Relaxed point defects in RuO3 (P6322)

Each is one defect in a periodic cell, named by the atoms that it adds and removes. Nearby atoms may have rearranged, and its site needn't be the most stable one. Unless it was free, the lattice is the bulk crystal's, which may come from another functional.

One interstitial He atom (HeO48Ru16), relaxed in r2SCAN with the lattice free:
65
Lattice="0 0 -8.6784 -4.7388 -8.2079 0 -4.7388 8.2079 0" pbc="T T T"
Ru -4.745 -5.484 -7.608
Ru -7.106 -1.376 -7.604
Ru -2.367 -1.366 -7.608
Ru -4.728 2.724 -7.608
O -4.1 -4.091 -6.545
O -6.293 -2.67 -6.511
O -8.634 -1.433 -6.511
O -3.905 -1.447 -6.516
O -6.392 -0.024 -6.511
O -1.66 0.003 -6.519
O -8.645 1.432 -6.516
O -3.897 1.427 -6.519
O -6.258 2.586 -6.545
O -1.545 2.652 -6.519
O -4.029 4.096 -6.516
O -6.222 5.586 -6.545
Ru -4.758 -2.731 -5.429
Ru -7.106 1.336 -5.429
Ru -2.367 1.36 -5.429
He -7.106 4.096 -5.429
Ru -4.715 5.477 -5.429
O -5.444 -4.112 -4.343
O -7.919 -2.67 -4.348
O -3.251 -2.622 -4.314
O -5.578 -1.433 -4.348
O -7.821 -0.024 -4.348
O -3.074 0.003 -4.339
O -5.567 1.432 -4.343
O -0.838 1.427 -4.339
O -7.954 2.586 -4.314
O -3.189 2.652 -4.339
O -5.374 4.117 -4.314
O -5.568 6.761 -4.343
Ru -4.745 -5.484 -3.251
Ru -7.106 -1.376 -3.255
Ru -2.367 -1.366 -3.251
Ru -4.728 2.724 -3.251
O -3.92 -6.778 -2.153
O -4.027 -4.112 -2.177
O -6.268 -2.666 -2.177
O -3.9 -1.433 -2.153
O -6.408 -0.005 -2.177
O -1.655 -0.007 -2.173
O -3.908 1.427 -2.173
O -6.276 2.659 -2.177
O -1.539 2.661 -2.173
O -4.02 4.085 -2.153
O -6.276 5.534 -2.177
O -3.904 6.752 -2.177
Ru -4.733 -2.745 -1.09
Ru -7.106 1.364 -1.09
Ru -2.367 1.36 -1.09
Ru -4.74 5.462 -1.09
O -5.453 -4.123 -0.027
O -3.197 -2.674 -0.003
O -5.57 -1.456 -0.003
O -0.834 -1.433 -0.027
O -7.805 -0.005 -0.003
O -3.08 -0.007 -0.007
O -5.553 1.43 -0.027
O -0.827 1.427 -0.007
O -7.936 2.659 -0.003
O -3.195 2.661 -0.007
O -5.446 4.096 -0.003
O -3.205 5.542 -0.003

One interstitial B atom (BO48Ru16), relaxed in r2SCAN with the lattice free:
65
Lattice="0 0 -8.7156 -4.7284 -8.1899 0 -4.7284 8.1899 0" pbc="T T T"
O -3.213 -5.543 -8.675
O -7.919 -2.618 -8.675
O -3.033 -0.005 -8.675
Ru -4.77 -5.384 -7.683
Ru -2.392 -1.433 -7.683
Ru -7.003 -1.349 -7.683
Ru -4.722 2.738 -7.671
O -3.862 1.456 -6.552
O -6.262 2.635 -6.552
O -4.041 4.123 -6.552
O -6.27 -5.5 -6.548
O -4.041 -4.107 -6.543
O -6.262 -2.619 -6.543
O -3.862 -1.44 -6.543
O -8.759 -1.189 -6.548
B -9.45 0.008 -6.548
O -6.353 0.008 -6.548
O -1.375 0.008 -6.548
O -8.759 1.205 -6.548
O -6.27 5.516 -6.548
Ru -4.722 -2.722 -5.424
Ru -7.003 1.365 -5.412
Ru -2.392 1.449 -5.412
Ru -4.77 5.4 -5.412
O -5.428 -4.089 -4.359
O -3.184 -2.65 -4.359
O -5.553 -1.426 -4.359
O -3.033 0.021 -4.42
O -7.919 2.634 -4.42
O -3.213 5.56 -4.42
O -7.775 0.03 -4.344
O -5.513 1.416 -4.349
O -0.85 1.448 -4.344
O -3.181 2.714 -4.349
O -5.471 4.085 -4.349
O -5.541 6.736 -4.344
Ru -4.722 -5.463 -3.283
Ru -7.095 -1.351 -3.283
Ru -2.348 -1.352 -3.283
Ru -4.722 2.738 -3.216
O -6.261 -5.515 -2.19
O -4.008 -4.087 -2.203
O -6.261 -2.657 -2.203
O -8.615 -1.439 -2.19
O -3.896 -1.421 -2.203
O -6.371 0.008 -2.19
O -1.664 0.008 -2.19
O -3.896 1.437 -2.176
O -8.615 1.455 -2.19
O -6.261 2.673 -2.176
O -4.008 4.104 -2.176
O -6.261 5.532 -2.19
Ru -4.722 -2.722 -1.164
Ru -7.095 1.367 -1.096
Ru -2.348 1.368 -1.096
Ru -4.722 5.479 -1.096
O -5.541 -6.72 -0.036
O -5.471 -4.068 -0.03
O -3.181 -2.697 -0.03
O -5.513 -1.4 -0.03
O -0.85 -1.432 -0.036
O -7.775 -0.013 -0.036
O -5.553 1.443 -0.02
O -3.184 2.666 -0.02
O -5.428 4.106 -0.02

One interstitial Fe atom (FeO48Ru16, net moment 4 μB), relaxed in r2SCAN with the lattice free:
65
Lattice="0 0 -8.68 -4.7487 -8.225 0 -4.7487 8.225 0" pbc="T T T"
O -3.233 -2.636 -8.631
O -7.8 0.008 -8.631
O -3.227 2.641 -8.631
Ru -4.753 -5.479 -7.7
Ru -7.133 -1.405 -7.607
Ru -2.343 -1.352 -7.607
Ru -4.784 2.769 -7.607
O -3.958 -6.788 -6.545
O -6.285 -5.514 -6.545
O -4.017 -4.135 -6.545
O -6.269 -2.695 -6.493
O -1.552 -2.636 -6.508
O -8.64 -1.448 -6.508
O -4.004 -1.34 -6.468
O -6.292 0.027 -6.468
O -1.658 0.041 -6.493
O -3.964 1.325 -6.468
O -6.333 2.667 -6.493
O -4.068 4.097 -6.508
Ru -4.753 -2.893 -5.426
Fe -4.753 0.004 -5.426
Ru -7.263 1.453 -5.426
Ru -2.244 1.453 -5.426
Ru -4.753 5.488 -5.426
O -3.237 -2.695 -4.359
O -5.503 -1.34 -4.383
O -7.849 0.041 -4.359
O -3.215 0.027 -4.383
O -5.543 1.325 -4.383
O -3.174 2.667 -4.359
O -5.549 -6.788 -4.306
O -3.222 -5.514 -4.306
O -5.489 -4.135 -4.306
O -7.955 -2.636 -4.344
O -0.866 -1.448 -4.344
O -5.439 4.097 -4.344
Ru -4.753 -5.479 -3.152
Ru -7.163 -1.352 -3.245
Ru -2.374 -1.405 -3.245
Ru -4.723 2.769 -3.245
O -1.553 -2.684 -2.17
O -6.273 -2.636 -2.22
O -3.902 -1.434 -2.161
O -6.425 -0.014 -2.161
O -1.707 0.008 -2.22
O -3.933 1.461 -2.161
O -6.28 2.641 -2.22
O -4.025 4.12 -2.17
O -3.933 6.802 -2.17
O -4.037 -4.099 -2.141
O -8.665 1.435 -2.141
O -1.558 2.676 -2.141
Ru -4.753 -2.699 -1.086
Ru -7.095 1.356 -1.086
Ru -2.412 1.356 -1.086
Ru -4.753 5.488 -1.086
O -5.47 -4.099 -0.031
O -5.605 -1.434 -0.01
O -0.825 -1.423 -0.001
O -3.081 -0.014 -0.01
O -0.842 1.435 -0.031
O -5.573 1.461 -0.01
O -7.949 2.676 -0.031
O -5.481 4.12 -0.001
O -3.205 5.541 -0.001

One interstitial N atom (NO48Ru16), relaxed in r2SCAN with the lattice free:
65
Lattice="0.0027 0.0237 -8.7192 -4.766 -8.1791 0.0241 -4.7795 8.1869 -0.0212" pbc="T T T"
O -3.283 -5.514 -8.665
O -0.891 -1.379 -8.705
O -3.12 0.032 -8.702
O -5.484 4.161 -8.728
O -7.992 -2.547 -8.633
Ru -4.847 -5.337 -7.702
Ru -6.969 -1.317 -7.717
Ru -4.791 2.781 -7.662
Ru -2.445 -1.361 -7.64
N -9.311 0.031 -6.931
O -6.312 -2.615 -6.555
O -8.807 1.141 -6.559
O -1.56 2.684 -6.566
O -4.101 -4.102 -6.529
O -1.561 -2.627 -6.524
O -3.96 -1.451 -6.531
O -6.346 0.023 -6.541
O -1.761 0.001 -6.496
O -3.954 1.506 -6.547
O -6.331 2.656 -6.532
O -4.12 4.163 -6.538
O -8.738 -0.999 -6.436
Ru -4.783 -2.72 -5.409
Ru -7.022 1.361 -5.364
Ru -2.437 1.424 -5.437
Ru -4.871 5.416 -5.382
O -0.873 1.427 -4.378
O -8.009 2.625 -4.431
O -3.302 5.583 -4.421
O -5.474 -4.095 -4.344
O -3.234 -2.635 -4.348
O -5.631 -1.441 -4.342
O -0.865 -1.406 -4.342
O -7.811 0.049 -4.307
O -3.128 0.047 -4.346
O -5.537 1.442 -4.334
O -3.225 2.717 -4.338
O -5.565 4.119 -4.34
Ru -4.785 -5.484 -3.281
Ru -2.404 -1.322 -3.277
Ru -7.163 -1.351 -3.243
Ru -4.743 2.772 -3.203
O -4.044 -4.102 -2.204
O -6.309 -2.653 -2.18
O -1.542 -2.617 -2.171
O -3.942 -1.42 -2.197
O -6.41 0.026 -2.186
O -1.708 0.02 -2.172
O -8.685 1.451 -2.208
O -3.95 1.459 -2.165
O -6.316 2.702 -2.181
O -1.551 2.653 -2.2
O -4.059 4.143 -2.158
O -8.686 -1.406 -2.148
Ru -4.735 -2.741 -1.173
Ru -7.16 1.396 -1.123
Ru -2.411 1.373 -1.085
Ru -4.803 5.521 -1.085
O -7.779 -0.013 -0.052
O -5.547 -4.052 -0.019
O -3.229 -2.675 -0.029
O -5.52 -1.38 -0.04
O -5.626 1.484 -0.024
O -0.869 1.477 -0.037
O -3.246 2.685 -0.01

One interstitial C atom (CO48Ru16), relaxed in r2SCAN with the lattice free:
65
Lattice="0 0 -8.7352 -4.7368 -8.2044 0 -4.7368 8.2044 0" pbc="T T T"
Ru -4.685 -5.593 -7.576
Ru -2.357 -1.375 -7.612
Ru -7.014 -1.282 -7.576
Ru -4.846 2.75 -7.576
O -4.062 -4.135 -6.618
O -8.588 -1.472 -6.618
O -3.895 1.482 -6.618
O -6.23 -5.562 -6.527
O -6.269 -2.635 -6.527
O -3.893 -1.457 -6.543
O -6.324 0.023 -6.53
O -1.66 -0.004 -6.543
O -8.636 1.361 -6.53
O -6.321 2.695 -6.53
O -4.047 4.072 -6.527
O -6.255 5.541 -6.543
Ru -4.732 -2.753 -5.467
Ru -2.363 1.371 -5.467
Ru -4.713 5.461 -5.467
Ru -7.094 1.36 -5.369
O -5.556 -6.774 -4.372
O -5.412 -4.11 -4.372
O -7.935 -2.654 -4.372
O -3.178 -2.684 -4.39
O -5.556 -1.446 -4.372
O -7.817 -0.006 -4.354
O -3.08 -0.009 -4.39
O -5.55 1.417 -4.354
O -3.198 2.639 -4.372
O -7.915 2.669 -4.354
O -5.433 4.095 -4.372
O -5.55 6.773 -4.39
Ru -2.357 -1.375 -3.374
Ru -4.732 -5.467 -3.276
Ru -7.1 -1.386 -3.276
Ru -4.713 2.728 -3.276
O -6.23 -2.658 -2.216
O -1.585 -2.71 -2.213
O -3.9 -1.376 -2.213
O -6.397 -0.011 -2.2
O -1.587 -0.038 -2.213
O -8.629 1.442 -2.2
O -6.255 2.649 -2.2
O -1.532 2.62 -2.216
O -4.047 4.117 -2.216
O -4.062 -4.084 -2.126
O -3.851 1.457 -2.126
O -3.895 6.707 -2.126
Ru -4.685 -2.627 -1.167
Ru -2.278 1.267 -1.167
Ru -4.846 5.44 -1.167
Ru -7.094 1.36 -1.132
O -5.531 -6.817 -0.004
O -3.226 -5.572 -0.004
C -7.094 -4.11 -0.004
O -5.807 -4.11 -0.004
O -7.737 -2.995 -0.004
O -3.226 -2.648 -0.005
O -5.531 -1.402 -0.004
O -7.762 -0.029 -0.004
O -3.025 0.014 -0.005
O -5.558 1.476 -0.004
O -3.001 2.98 -0.004
O -5.484 4.095 -0.004
O -5.558 6.714 -0.005

One interstitial P atom (O48PRu16, net moment 1.2 μB), relaxed in r2SCAN with the lattice free:
65
Lattice="0 0 -8.6767 -4.7349 -8.2011 0 -4.7349 8.2011 0" pbc="T T T"
O -5.463 -4.096 -8.668
O -3.174 -2.676 -8.668
O -5.548 -1.404 -8.668
O -3.021 0.021 -8.588
O -7.938 2.624 -8.588
O -3.226 5.581 -8.588
Ru -4.728 2.742 -7.703
Ru -4.766 -5.437 -7.599
Ru -2.361 -1.403 -7.599
Ru -7.057 -1.337 -7.599
O -4.043 -4.124 -6.495
O -6.282 -2.619 -6.495
O -3.859 -1.433 -6.495
O -6.367 0.051 -6.486
O -3.928 1.431 -6.54
O -6.264 2.704 -6.54
O -1.578 2.668 -6.486
O -3.993 4.091 -6.54
O -6.239 5.507 -6.486
O -1.408 0.033 -6.388
O -8.734 1.221 -6.388
O -4.043 6.971 -6.388
Ru -4.728 -2.725 -5.419
P -9.463 0.008 -5.419
Ru -6.965 1.451 -5.419
Ru -2.492 1.451 -5.419
Ru -4.728 5.324 -5.419
O -8.048 0.033 -4.45
O -0.722 1.221 -4.45
O -5.414 6.971 -4.45
O -3.089 0.051 -4.353
O -7.878 2.668 -4.353
O -3.217 5.507 -4.353
O -5.413 -4.124 -4.343
O -3.174 -2.619 -4.343
O -5.597 -1.433 -4.343
O -5.528 1.431 -4.298
O -3.192 2.704 -4.298
O -5.464 4.091 -4.298
Ru -4.69 -5.437 -3.24
Ru -7.095 -1.403 -3.24
Ru -2.399 -1.337 -3.24
Ru -4.728 2.742 -3.136
O -6.435 0.021 -2.251
O -1.518 2.624 -2.251
O -6.231 5.581 -2.251
O -3.994 -4.096 -2.171
O -6.282 -2.676 -2.171
O -3.908 -1.404 -2.171
O -3.916 -6.736 -2.147
O -8.608 -1.424 -2.147
O -1.661 -0.016 -2.147
O -3.9 1.426 -2.131
O -6.282 2.683 -2.131
O -4.002 4.117 -2.131
Ru -4.728 -2.725 -1.081
Ru -7.13 1.355 -1.081
Ru -2.326 1.355 -1.081
Ru -4.728 5.516 -1.081
O -5.541 -6.736 -0.015
O -0.848 -1.424 -0.015
O -7.795 -0.016 -0.015
O -5.556 1.426 -0.031
O -3.174 2.683 -0.031
O -5.454 4.117 -0.031

One interstitial F atom (FO48Ru16), relaxed in r2SCAN with the lattice free:
65
Lattice="-0.0525 0.0009 -8.7458 -4.7596 -8.1535 -0.0291 -4.78 8.1661 -0.0298" pbc="T T T"
O -5.58 -4.062 -8.773
O -3.337 2.641 -8.755
O -5.605 4.071 -8.758
Ru -4.861 -5.44 -7.699
Ru -2.452 -1.371 -7.696
Ru -7.232 -1.328 -7.718
Ru -4.865 2.844 -7.696
O -4.532 0.908 -7.255
O -6.397 2.668 -6.653
O -4.097 4.13 -6.677
O -4 -6.7 -6.594
O -4.142 -4.068 -6.621
O -6.391 -2.618 -6.621
O -1.608 -2.63 -6.561
O -3.989 -1.426 -6.606
O -6.575 0.008 -6.599
O -1.789 0.031 -6.584
O -4.03 6.752 -6.603
O -1.608 2.645 -6.534
O -4.131 1.543 -6.176
Ru -4.836 -2.697 -5.534
Ru -7.249 1.392 -5.511
Ru -4.854 5.488 -5.499
Ru -2.319 1.359 -5.373
O -5.559 -6.763 -4.39
O -3.273 -5.464 -4.403
O -5.544 -4.054 -4.427
O -3.295 -2.639 -4.412
O -5.666 -1.405 -4.443
O -0.888 -1.434 -4.365
O -7.946 0.019 -4.442
O -5.719 1.444 -4.391
O -5.486 4.071 -4.442
O -3.29 5.527 -4.434
O -3.1 0.001 -4.341
O -3.197 2.631 -4.331
Ru -7.193 -1.361 -3.367
Ru -4.827 -5.382 -3.332
Ru -2.443 -1.393 -3.284
Ru -4.829 2.708 -3.319
O -4.057 -6.761 -2.26
O -6.543 0.043 -2.303
O -6.455 2.66 -2.282
O -3.989 6.752 -2.259
O -4.124 -4.056 -2.22
O -1.573 -2.654 -2.194
O -6.353 -2.61 -2.234
O -3.963 -1.421 -2.199
O -1.705 0 -2.216
O -3.974 1.434 -2.232
O -1.617 2.67 -2.22
O -4.143 4.081 -2.212
Ru -7.342 1.398 -1.278
Ru -4.787 5.485 -1.176
Ru -4.818 -2.698 -1.11
Ru -2.434 1.36 -1.145
F -5.658 1.446 -0.27
O -3.296 -5.499 -0.093
O -7.885 0.049 -0.092
O -3.093 -0.041 -0.086
O -3.266 5.553 -0.061
O -3.257 -2.659 -0.029
O -5.633 -1.395 -0.044
O -0.856 -1.443 -0.025
O -0.901 1.447 -0.028

One interstitial H atom (HO48Ru16), relaxed in r2SCAN with the lattice free:
65
Lattice="-0.0115 -0.0066 -8.685 -4.7351 -8.1867 -0.0126 -4.7223 8.1793 0" pbc="T T T"
O -3.204 -5.523 -8.684
O -5.437 -4.107 -8.685
O -5.437 4.084 -8.683
Ru -4.704 -5.399 -7.562
Ru -7.092 -1.382 -7.616
Ru -2.386 -1.374 -7.606
Ru -4.731 2.716 -7.593
O -3.91 -6.746 -6.52
O -6.247 -5.532 -6.544
O -3.99 -4.082 -6.503
O -6.266 -2.666 -6.52
O -1.544 -2.661 -6.53
O -8.633 -1.44 -6.537
O -3.912 -1.429 -6.514
O -6.392 -0.012 -6.535
O -1.667 -0.016 -6.518
O -3.896 1.427 -6.521
O -6.27 2.649 -6.522
O -4.02 4.083 -6.519
Ru -4.739 -2.715 -5.413
Ru -7.095 1.345 -5.443
Ru -2.364 1.349 -5.431
Ru -4.726 5.458 -5.444
O -5.567 -6.755 -4.359
O -7.93 -2.662 -4.359
O -0.835 -1.436 -4.354
O -7.804 -0.007 -4.352
O -5.56 1.43 -4.361
O -7.921 2.651 -4.356
O -3.196 2.654 -4.357
O -5.447 4.093 -4.359
O -5.443 -4.097 -4.349
O -3.201 -2.661 -4.345
O -5.564 -1.427 -4.346
O -3.078 -0.006 -4.349
Ru -4.729 -5.47 -3.275
Ru -7.106 -1.369 -3.261
Ru -2.36 -1.374 -3.263
Ru -4.744 2.735 -3.293
O -4.031 -4.104 -2.185
O -6.269 -2.669 -2.187
O -3.902 -1.437 -2.183
O -6.389 -0.005 -2.176
O -1.668 0.001 -2.185
O -8.618 1.424 -2.188
O -3.935 1.403 -2.203
O -1.551 2.632 -2.162
O -6.272 2.662 -2.192
O -4.024 4.081 -2.185
O -6.259 5.517 -2.171
O -3.901 6.744 -2.169
Ru -4.73 -2.736 -1.113
Ru -7.082 1.368 -1.1
Ru -2.438 1.363 -1.144
Ru -4.722 5.439 -1.089
H -5.016 -7.696 -0.017
O -5.507 -6.846 -0.017
O -7.92 -2.666 -0.017
O -3.194 -2.657 -0.01
O -5.561 -1.44 -0.022
O -0.82 -1.413 -0.01
O -7.82 -0.001 -0.011
O -3.08 0.001 -0.022
O -5.556 1.433 -0.01
O -3.19 2.643 -0.021

One interstitial Cl atom (ClO48Ru16, net moment 0.8 μB), relaxed in r2SCAN with the lattice free:
65
Lattice="-0.0671 0 -8.6992 -4.8245 -8.2047 -0.0366 -4.8246 8.2046 -0.0366" pbc="T T T"
O -3.397 -5.596 -8.675
O -7.985 -0.021 -8.741
O -3.352 5.576 -8.71
Ru -4.923 2.782 -7.758
Ru -4.976 -5.433 -7.725
Ru -7.269 -1.371 -7.654
Ru -2.514 -1.415 -7.668
O -2.012 0.059 -6.66
O -4.245 -4.152 -6.593
O -6.446 -2.655 -6.553
O -4.062 -1.494 -6.585
O -8.855 -1.434 -6.588
O -6.529 0.04 -6.559
O -4.194 1.444 -6.599
O -1.738 2.646 -6.568
O -6.451 2.713 -6.587
O -4.193 4.104 -6.612
O -6.427 5.557 -6.565
O -8.869 1.3 -6.456
Ru -2.717 1.437 -5.558
Cl -4.866 -7.898 -5.479
Ru -4.867 -2.758 -5.479
Ru -4.867 5.414 -5.479
Ru -7.016 1.437 -5.4
O -0.864 1.3 -4.502
O -5.488 -4.152 -4.365
O -3.287 -2.655 -4.405
O -5.671 -1.494 -4.373
O -0.878 -1.434 -4.37
O -3.204 0.04 -4.399
O -5.539 1.444 -4.358
O -7.995 2.646 -4.39
O -3.282 2.713 -4.371
O -3.306 5.557 -4.392
O -7.721 0.059 -4.298
O -5.54 4.104 -4.346
Ru -7.219 -1.415 -3.29
Ru -2.464 -1.371 -3.303
Ru -4.757 -5.433 -3.233
Ru -4.81 2.782 -3.2
O -6.336 -5.596 -2.283
O -4.056 -4.104 -2.19
O -6.395 -2.69 -2.213
O -8.778 -1.401 -2.236
O -3.997 -1.442 -2.216
O -6.482 -0.039 -2.168
O -1.748 -0.02 -2.216
O -8.771 1.432 -2.236
O -3.965 1.47 -2.196
O -6.392 2.657 -2.2
O -4.108 4.146 -2.175
O -6.382 5.576 -2.248
Ru -4.833 -2.715 -1.129
Ru -7.242 1.331 -1.144
Ru -2.424 1.331 -1.114
Ru -4.833 5.546 -1.129
O -5.61 -4.104 -0.068
O -3.184 -0.039 -0.09
O -5.701 1.47 -0.063
O -3.274 2.657 -0.058
O -5.558 4.146 -0.083
O -3.271 -2.69 -0.046
O -5.669 -1.442 -0.043
O -0.888 -1.401 -0.022
O -0.895 1.433 -0.022
